Relaxed structures: Bi4As2Se3S

In Bi4As2Se3S, every S atom was replaced by O or Te. Each began in the structure of Bi4As2Se3S, and the atoms and the lattice relaxed within its symmetry.

Bi4As2Se3S (Cm), relaxed in BEEF-vdW (VASP):
{"group": "Cm", "cell": {"a": 11.376, "b": 4.202, "c": 13.397, "beta": 112.95}, "sites": [["As", "2a", 0.1153, 0, 0.0094], ["As", "2a", 0.3899, 0.5, 0.9914], ["Bi", "2a", 0.0921, 0, 0.3987], ["Bi", "2a", 0.2184, 0.5, 0.1619], ["Bi", "2a", 0.2862, 0, 0.839], ["Bi", "2a", 0.4066, 0.5, 0.5968], ["S", "2a", 0.3282, 0, 0.424], ["Se", "2a", 0.0174, 0.5, 0.2322], ["Se", "2a", 0.1618, 0.5, 0.5824], ["Se", "2a", 0.4841, 0, 0.7642]]}

Bi4As2Se3S (Cm), relaxed in HISS (our DFT code):
{"group": "Cm", "cell": {"a": 11.104, "b": 4.115, "c": 13.134, "beta": 113.06}, "sites": [["As", "2a", 0.1154, 0, 0.0103], ["As", "2a", 0.39, 0.5, 0.9902], ["Bi", "2a", 0.0896, 0, 0.3974], ["Bi", "2a", 0.2198, 0.5, 0.1605], ["Bi", "2a", 0.2852, 0, 0.8399], ["Bi", "2a", 0.4081, 0.5, 0.5985], ["S", "2a", 0.3265, 0, 0.4257], ["Se", "2a", 0.0213, 0.5, 0.2323], ["Se", "2a", 0.163, 0.5, 0.5808], ["Se", "2a", 0.4811, 0, 0.7645]]}

Bi4As2Se3O (Cm), relaxed in PBEsol (our DFT code):
{"group": "Cm", "cell": {"a": 10.886, "b": 4.041, "c": 12.896, "beta": 114.71}, "sites": [["As", "2a", 0.1231, 0, 0.0011], ["As", "2a", 0.4044, 0.5, 0.0108], ["Bi", "2a", 0.0922, 0.5, 0.8448], ["Bi", "2a", 0.1891, 0.5, 0.5977], ["Bi", "2a", 0.3128, 0, 0.4206], ["Bi", "2a", 0.4472, 0, 0.1721], ["O", "2a", 0.339, 0.5, 0.5355], ["Se", "2a", 0.0583, 0, 0.4111], ["Se", "2a", 0.2233, 0.5, 0.2388], ["Se", "2a", 0.3106, 0, 0.7676]]}

Bi4As2Se3O (Cm), relaxed in HISS (our DFT code):
{"group": "Cm", "cell": {"a": 11.154, "b": 4.043, "c": 13.196, "beta": 114.63}, "sites": [["As", "2a", 0.1195, 0, 0.9965], ["As", "2a", 0.4131, 0.5, 0.0143], ["Bi", "2a", 0.0845, 0.5, 0.8455], ["Bi", "2a", 0.1921, 0.5, 0.5978], ["Bi", "2a", 0.3033, 0, 0.4195], ["Bi", "2a", 0.4563, 0, 0.1688], ["O", "2a", 0.3278, 0.5, 0.5314], ["Se", "2a", 0.0651, 0, 0.4193], ["Se", "2a", 0.2219, 0.5, 0.2452], ["Se", "2a", 0.3163, 0, 0.7616]]}

Bi4As2TeSe3 (Cm), relaxed in PBEsol (our DFT code):
{"group": "Cm", "cell": {"a": 11.211, "b": 4.168, "c": 12.905, "beta": 113.04}, "sites": [["As", "2a", 0.1073, 0, 0.0011], ["As", "2a", 0.3859, 0.5, 0.9946], ["Bi", "2a", 0.0796, 0, 0.3958], ["Bi", "2a", 0.216, 0.5, 0.1555], ["Bi", "2a", 0.2769, 0, 0.8405], ["Bi", "2a", 0.4209, 0.5, 0.6138], ["Se", "2a", 0.0118, 0.5, 0.2252], ["Se", "2a", 0.1685, 0.5, 0.5843], ["Se", "2a", 0.4891, 0, 0.7809], ["Te", "2a", 0.3442, 0, 0.4084]]}

Bi4As2TeSe3 (Cm), relaxed in BEEF-vdW (VASP):
{"group": "Cm", "cell": {"a": 11.747, "b": 4.255, "c": 13.571, "beta": 113.02}, "sites": [["As", "2a", 0.1041, 0, 0.0054], ["As", "2a", 0.3867, 0.5, 0.9912], ["Bi", "2a", 0.0892, 0, 0.3973], ["Bi", "2a", 0.2047, 0.5, 0.155], ["Bi", "2a", 0.2879, 0, 0.8411], ["Bi", "2a", 0.4126, 0.5, 0.6105], ["Se", "2a", 0.0164, 0.5, 0.232], ["Se", "2a", 0.1691, 0.5, 0.5801], ["Se", "2a", 0.4836, 0, 0.7739], ["Te", "2a", 0.3457, 0, 0.4135]]}

Bi4As2TeSe3 (Cm), relaxed in HISS (our DFT code):
{"group": "Cm", "cell": {"a": 11.468, "b": 4.159, "c": 13.346, "beta": 113.21}, "sites": [["As", "2a", 0.1036, 0, 0.0069], ["As", "2a", 0.386, 0.5, 0.9901], ["Bi", "2a", 0.0887, 0, 0.3951], ["Bi", "2a", 0.2052, 0.5, 0.1543], ["Bi", "2a", 0.2862, 0, 0.8423], ["Bi", "2a", 0.4149, 0.5, 0.6123], ["Se", "2a", 0.0192, 0.5, 0.2318], ["Se", "2a", 0.1709, 0.5, 0.5775], ["Se", "2a", 0.4793, 0, 0.774], ["Te", "2a", 0.346, 0, 0.4157]]}
